Relaxed structures from a DFT study of C on O's site next to interstitial H in HfZrO4 (Pc); polar orthorhombic phase, Hf and Zr in alternate (001) planes, on the O site with 2 Zr at 2.04 to 2.16 Å and 1 Hf at 2.13 Å

They can include metastable forms, forms that only their symmetry keeps from distorting, and reference structures, such as a clean host or a free molecule. Many lattices were held, and may come from another functional. Learned potentials proposed many of the starting structures, and made any amorphous part.

A supercell with the defect (1 C, 1 H, 24 Hf, 95 O and 24 Zr atoms, charge +3), relaxed in r2SCAN:
145
Lattice="-5.2731 -10.1022 5.0861 -5.25 5.0511 -10.1482 5.2808 -5.0511 -10.1641" pbc="T T T"
Zr -0.16 -1.212 -17.779
O -1.378 -4.854 -16.491
O -1.394 0.17 -16.478
O -0.724 -2.228 -15.983
Hf -2.442 -6.2 -15.303
Hf 0.192 -3.877 -15.234
Hf -2.448 -1.186 -15.235
O -3.789 -5.286 -13.965
O -1.21 -4.917 -13.955
O -3.812 -0.208 -13.961
O -1.193 0.167 -13.959
O -4.49 -7.907 -13.425
O -1.676 -7.417 -13.436
O -4.555 -2.905 -13.441
O 0.713 -2.915 -13.424
O -1.905 -2.191 -13.439
Zr -5.406 -6.219 -12.677
Zr -2.798 -3.849 -12.7
Zr 2.514 -3.845 -12.682
Zr -0.126 -1.189 -12.685
Zr -2.776 1.157 -12.715
Zr -2.933 -9.006 -12.574
Zr -0.114 -6.013 -12.547
O -4.072 -10.303 -11.383
O -1.421 -9.924 -11.367
O -4.01 -5.24 -11.409
O 1.247 -5.142 -11.352
O 3.86 -4.881 -11.41
O -1.369 -4.827 -11.415
O -4.025 -0.184 -11.4
O -1.391 0.201 -11.417
O -3.378 -7.904 -10.853
O -5.986 -7.254 -10.868
O -3.348 -2.842 -10.882
O 1.931 -2.815 -10.878
O -5.977 -2.21 -10.858
O -0.705 -2.166 -10.865
O -3.366 2.197 -10.896
O -0.731 -7.198 -10.845
Hf 2.81 -6.219 -10.164
Hf -2.441 -1.155 -10.159
Hf -2.449 -11.284 -10.115
Hf -5.123 -8.929 -10.11
Hf 0.174 -8.918 -10.128
Hf -2.454 -6.226 -10.126
Hf -5.074 -3.889 -10.143
Hf 0.211 -3.787 -10.081
Hf -5.076 1.159 -10.143
O -3.826 -10.297 -8.876
O -1.184 -9.914 -8.867
O -3.825 -5.235 -8.901
O 1.461 -5.219 -8.872
O -6.464 -4.869 -8.872
O -1.186 -4.856 -8.892
O 4.092 -4.866 -8.893
O -3.808 -0.173 -8.876
O -6.448 0.187 -8.881
O -1.199 0.242 -8.884
O 0.735 -7.903 -8.393
O 3.35 -7.244 -8.41
O -1.905 -2.161 -8.371
O -4.527 2.189 -8.373
O -1.915 -12.275 -8.345
O -4.563 -7.951 -8.329
O -7.199 -7.238 -8.343
O -1.927 -7.219 -8.342
O -4.558 -2.903 -8.318
O 0.728 -2.85 -8.315
O -7.194 -2.173 -8.343
Zr -2.733 -3.872 -7.654
Zr -0.134 -11.294 -7.611
Zr -2.767 -8.917 -7.592
Zr 2.497 -8.917 -7.627
Zr -5.418 -6.27 -7.631
Zr -0.133 -6.226 -7.608
Zr -8.052 -3.869 -7.609
Zr 2.51 -3.858 -7.595
Zr -5.388 -1.174 -7.627
Zr -0.149 -1.143 -7.613
Zr -2.764 1.225 -7.614
O -3.969 -5.315 -6.391
O -4.024 -10.286 -6.327
O 1.258 -10.303 -6.346
O -1.378 -9.914 -6.324
O -9.324 -5.251 -6.324
O 1.231 -5.241 -6.328
O -6.674 -4.889 -6.309
O -1.392 -4.843 -6.324
O -4.021 -0.161 -6.323
O -1.391 0.215 -6.335
O -6.016 -2.186 -5.861
O -0.712 -12.305 -5.803
O -3.34 -7.91 -5.772
O 1.899 -7.911 -5.824
O -5.996 -7.235 -5.777
O -0.728 -7.246 -5.796
O -8.61 -2.86 -5.785
O 1.914 -2.86 -5.779
O -3.376 -2.825 -5.836
O -0.732 -2.178 -5.798
O -3.36 2.207 -5.789
Hf -5.052 -3.883 -5.339
Hf 0.185 -13.976 -5.082
Hf -2.438 -11.256 -5.063
Hf -5.073 -8.924 -5.087
Hf 0.178 -8.932 -5.1
Hf -7.767 -6.289 -5.117
Hf -2.446 -6.212 -5.07
Hf 0.181 -3.869 -5.089
Hf -2.449 -1.158 -5.098
O -3.832 -10.271 -3.801
O -1.189 -9.897 -3.802
O -9.087 -5.251 -3.801
O -3.834 -5.023 -3.838
O -1.157 -4.89 -3.799
O -3.869 -0.26 -3.757
O -1.225 0.172 -3.808
O -6.38 -4.583 -3.688
C -5.831 -3.269 -3.352
O -1.906 -12.274 -3.273
O -4.552 -7.89 -3.285
O -7.181 -7.091 -3.265
O 0.67 -2.892 -3.267
O -2.032 -2.209 -3.313
O -1.958 -7.185 -3.244
Zr -2.768 -8.915 -2.532
Zr -0.124 -6.268 -2.533
Zr -2.648 -3.935 -2.485
Zr -0.176 -1.202 -2.542
Zr -5.379 -6.285 -2.448
H -5.46 -3.379 -2.328
O -4.031 -10.287 -1.246
O -1.401 -9.914 -1.249
O -4.024 -5.206 -1.244
O -1.388 -4.897 -1.231
O -3.479 -2.743 -0.921
O -0.787 -2.253 -0.765
O -3.386 -7.896 -0.731
O -5.989 -7.255 -0.709
Hf -2.465 -11.276 0.004
Hf -5.087 -8.955 0.017
Hf -2.457 -6.264 0.025
O -3.854 -10.298 1.274
O -3.836 -5.218 1.26
O -4.567 -7.934 1.804
